Relaxed surfaces of V2IrC (P63/mmc)

Miller indices refer to the conventional cell with roughly a = 2.9 Å, c = 12.8 Å. A slab's termination, or an adsorbate's site, needn't be the most stable one. Unless it was free, the lattice is the bulk crystal's, which may come from another functional.

A (0001) slab (2 C, 2 Ir and 4 V atoms), relaxed in r2SCAN with the first 3 atoms held:
8
Lattice="2.8425 0 0 -1.4212 2.4616 0 0 0 25.4581" pbc="T T F"
C 0 0 10.534
V 0 1.641 11.67
Ir 1.421 0.821 13.788
Ir 0 1.641 7.396
V 1.421 0.821 9.383
V 0 1.641 15.888
C 0 0 17.055
V 1.421 0.821 18.13

A (10-10) slab (10 C, 10 Ir and 20 V atoms), relaxed in r2SCAN:
40
Lattice="2.8425 0 0 0 13.0159 0 0 0 27.6887" pbc="T T F"
Ir 1.421 3.254 7.563
V 0 1.217 8.271
V 0 5.291 8.271
C 1.421 6.6 8.774
C 1.421 12.924 8.774
V 0 7.67 9.704
V 0 11.854 9.704
Ir 0 3.254 9.855
V 1.421 1.086 10.554
V 1.421 5.422 10.554
Ir 1.421 9.762 10.652
C 0 6.573 11.355
C 0 12.951 11.355
Ir 1.421 3.254 12.218
V 1.421 7.665 12.216
V 1.421 11.859 12.216
V 0 1.111 12.983
V 0 5.397 12.983
Ir 0 9.762 13.061
C 1.421 0 13.844
C 1.421 6.508 13.844
Ir 0 3.254 14.628
V 0 7.619 14.706
V 0 11.905 14.706
V 1.421 1.157 15.473
V 1.421 5.351 15.473
Ir 1.421 9.762 15.471
C 0 0.065 16.334
C 0 6.443 16.334
Ir 1.421 3.254 17.037
V 1.421 7.594 17.135
V 1.421 11.93 17.135
Ir 0 9.762 17.833
V 0 1.162 17.985
V 0 5.346 17.985
C 1.421 0.092 18.915
C 1.421 6.416 18.915
V 0 7.725 19.418
V 0 11.799 19.418
Ir 1.421 9.762 20.125

A (10-11) slab (10 C, 10 Ir and 20 V atoms), relaxed in r2SCAN with the first 15 atoms held:
40
Lattice="2.8425 0 0 1.4212 13.2467 0 0 0 27.4696" pbc="T T F"
Ir 1.421 8.83 11.714
C 2.842 5.48 11.916
Ir 1.421 2.13 12.118
V 1.421 13.143 12.53
V 1.421 6.444 12.933
C 2.842 11.874 13.125
V 2.842 4.058 13.317
V 1.421 10.605 13.72
Ir 2.842 8.372 14.133
C 1.421 5.022 14.335
Ir 2.842 1.672 14.536
V 2.842 12.686 14.949
V 2.842 5.986 15.352
C 1.421 11.417 15.544
V 1.421 3.601 15.736
Ir 1.421 2.982 7.51
V 2.842 0.878 7.855
C 2.842 12.767 8.121
V 2.842 4.819 8.598
V 1.421 11.558 8.84
C 1.421 5.975 9.341
Ir 2.842 9.442 9.476
Ir 2.842 2.562 9.788
V 1.421 0.333 10.106
V 2.842 6.871 10.412
C 1.421 12.317 10.679
V 1.421 4.523 10.909
V 2.842 11.047 11.268
V 2.842 10.172 16.162
Ir 1.421 7.971 16.483
C 2.842 4.529 16.753
Ir 1.421 1.244 16.882
V 1.421 12.227 17.38
V 1.421 5.514 17.743
C 2.842 11.011 18.12
V 2.842 3.167 18.195
V 1.421 9.654 18.444
Ir 2.842 7.443 18.743
C 1.421 4.079 19.305
V 2.842 5.282 19.95

A (20-21) slab (18 C, 18 Ir and 36 V atoms), relaxed in r2SCAN with the first 30 atoms held:
72
Lattice="2.8425 0 0 1.4212 26.148 0 0 0 27.2268" pbc="T T F"
Ir 1.421 22.29 11.369
V 1.421 7.069 11.578
V 2.842 0.513 11.783
C 2.842 18.974 11.88
V 1.421 11.286 11.977
V 2.842 4.73 12.181
Ir 1.421 15.657 12.39
C 2.842 25.453 12.493
Ir 2.842 9.101 12.595
V 1.421 20.028 12.804
V 2.842 13.471 13.008
C 1.421 5.784 13.105
V 1.421 24.244 13.203
V 2.842 17.688 13.407
Ir 2.842 2.467 13.616
C 1.421 12.263 13.718
Ir 2.842 22.059 13.82
V 2.842 6.838 14.029
V 1.421 0.281 14.233
C 1.421 18.742 14.331
V 2.842 11.055 14.428
V 1.421 4.498 14.632
Ir 2.842 15.425 14.841
C 1.421 25.221 14.943
Ir 1.421 8.869 15.045
V 2.842 19.796 15.254
V 1.421 13.24 15.459
C 2.842 5.552 15.556
V 2.842 24.013 15.653
V 1.421 17.456 15.857
V 2.842 5.009 7.532
Ir 1.421 16.078 7.76
C 1.421 6.265 8.063
V 2.842 13.988 8.283
C 1.421 12.64 8.67
V 2.842 18.038 8.66
Ir 2.842 2.977 8.932
V 2.842 7.274 9.084
C 1.421 19.282 9.296
V 1.421 0.813 9.442
V 2.842 11.497 9.503
V 1.421 4.982 9.753
C 1.421 25.648 9.894
Ir 2.842 15.872 10.045
Ir 1.421 9.301 10.22
V 2.842 20.251 10.331
V 1.421 13.656 10.547
C 2.842 6.054 10.648
V 2.842 24.496 10.734
V 1.421 17.946 10.957
Ir 1.421 2.656 11.245
C 2.842 12.46 11.251
Ir 1.421 2.235 15.991
C 2.842 12.035 16.188
Ir 1.421 21.835 16.159
V 1.421 6.566 16.484
V 2.842 0.039 16.692
V 1.421 10.824 16.874
C 2.842 18.44 16.896
V 2.842 4.246 17.088
Ir 1.421 14.992 17.123
Ir 2.842 8.627 17.4
V 1.421 19.659 17.545
C 2.842 25.045 17.531
V 2.842 12.945 17.947
V 1.421 23.709 17.929
C 1.421 5.204 18.128
Ir 2.842 21.619 18.454
V 2.842 6.442 18.774
C 1.421 11.802 18.778
V 2.842 10.47 19.167
Ir 1.421 8.385 19.689
